Relaxed structures: AlAs/AlAs0.6875Sb0.3125 on In0.1875Al0.8125As(001)

Each layer is strained to the substrate's lattice, and an alloy is one quasirandom cell.

Bulk AlAs0.6875Sb0.3125, strained in its (001) plane (16 Al, 11 As and 5 Sb atoms), relaxed in r2SCAN+rVV10:
32
Lattice="8.1232 0 0 0 8.1232 0 0 0 11.7849" pbc="T T T"
Al 0.119 0.099 0.752
Al 0.006 3.968 0.827
Al 4.064 4.054 0.925
Al 3.932 8.122 0.855
As 1.997 0.013 2.313
Sb 6.113 0.009 2.282
As 2.01 4.046 2.297
As 6.118 4.043 2.301
Al 2.027 2.023 3.714
Al 2.012 6.099 3.697
Al 6.093 2.117 3.815
Al 6.107 5.997 3.797
As 0.032 2.026 5.155
As 4.026 2.027 5.151
As 0.032 6.096 5.159
As 4.027 6.096 5.155
Al 3.951 4.046 6.535
Al 0.105 4.06 6.517
Al 0.008 0.003 6.578
Al 4.054 0.018 6.595
As 2.017 0.022 8.013
As 6.108 0.034 8.002
As 2.014 4.036 8.015
Sb 6.102 4.043 8.027
Al 2.025 6.079 9.366
Al 1.945 2.042 9.466
Al 6.093 6.21 9.478
Al 6.199 1.931 9.579
As 0.048 2.041 11.047
Sb 4.035 2.037 11.047
Sb 0.037 6.086 11.048
Sb 4.022 6.079 11.047

A superlattice of the two layers (48 Al, 42 As and 6 Sb atoms), relaxed in r2SCAN:
96
Lattice="8.1232 0 0 0 8.1232 0 0 0 34.4525" pbc="T T T"
Al 0.019 4.061 0.716
Al 4.04 4.071 0.695
Al 0 8.119 0.67
Al 4.06 8.111 0.65
As 2.035 4.064 2.123
As 6.086 4.065 2.085
As 2.035 8.117 2.073
As 6.087 8.118 2.068
Al 2.035 2.019 3.496
Al 6.087 2.027 3.483
Al 2.032 6.102 3.504
Al 6.09 6.095 3.49
As 4.064 2.026 4.9
As 8.12 2.026 4.892
As 4.064 6.096 4.903
As 8.119 6.096 4.899
Al 4.063 0 6.309
Al 8.121 0.001 6.305
Al 4.062 4.06 6.304
Al 8.122 4.059 6.3
As 2.029 0 7.71
As 6.093 0 7.71
As 2.029 4.061 7.71
As 6.093 4.061 7.71
Al 2.03 2.029 9.118
Al 6.092 2.028 9.114
Al 2.03 6.093 9.117
Al 6.093 6.095 9.113
As 4.064 2.026 10.521
As 8.12 2.026 10.521
As 4.064 6.097 10.52
As 8.12 6.097 10.522
Al -0.001 0.001 11.937
Al 4.062 0 11.937
Al 4.07 4.062 11.916
Al 8.114 4.061 11.916
As 2.03 0.001 13.347
As 2.03 4.061 13.295
As 6.092 4.061 13.336
As 6.093 0.001 13.351
Al 2.031 2.059 14.724
Al 2.03 6.064 14.721
Al 6.092 2.037 14.755
Al 6.093 6.087 14.752
As 4.045 2.06 16.145
As 0.016 6.064 16.144
As 4.045 6.064 16.141
As 0.016 2.06 16.15
Al 0.089 8.121 17.499
Al 3.97 8.122 17.493
Al 0.005 4.066 17.609
Al 4.056 4.064 17.604
As 2.035 4.068 19.028
As 6.089 4.068 19.032
As 2.034 8.119 18.985
Sb 6.088 8.118 19.019
Al 2.032 2.014 20.41
Al 2.041 6.112 20.43
Al 6.09 2.124 20.529
Al 6.083 6 20.549
As 0.037 2.025 21.867
As 4.023 2.025 21.876
As 0.038 6.101 21.879
As 4.024 6.099 21.924
Al 0.105 4.059 23.244
Al 0.011 0.006 23.31
Al 4.053 0.028 23.344
Al 3.95 4.037 23.282
As 6.114 0.039 24.749
As 2.014 0.024 24.76
As 2.008 4.032 24.759
Sb 6.107 4.042 24.776
Al 2.025 6.077 26.115
Al 1.945 2.041 26.22
Al 6.093 6.216 26.233
Al 6.203 1.928 26.337
As 0.053 2.034 27.808
Sb 4.033 2.029 27.81
Sb 0.039 6.091 27.808
Sb 4.018 6.085 27.809
Al 0.131 0.1 29.314
Al 0.006 3.965 29.368
Al 3.916 8.121 29.423
Al 4.065 4.053 29.47
Sb 6.114 0.012 30.833
As 2.008 4.041 30.843
As 6.122 4.036 30.843
As 1.992 0.018 30.91
Al 2.026 2.05 32.309
Al 6.118 5.991 32.336
Al 2.003 6.07 32.272
Al 6.094 2.119 32.374
As 0.016 2.052 33.749
As 4.043 2.052 33.738
As 0.017 6.065 33.741
As 4.045 6.067 33.691
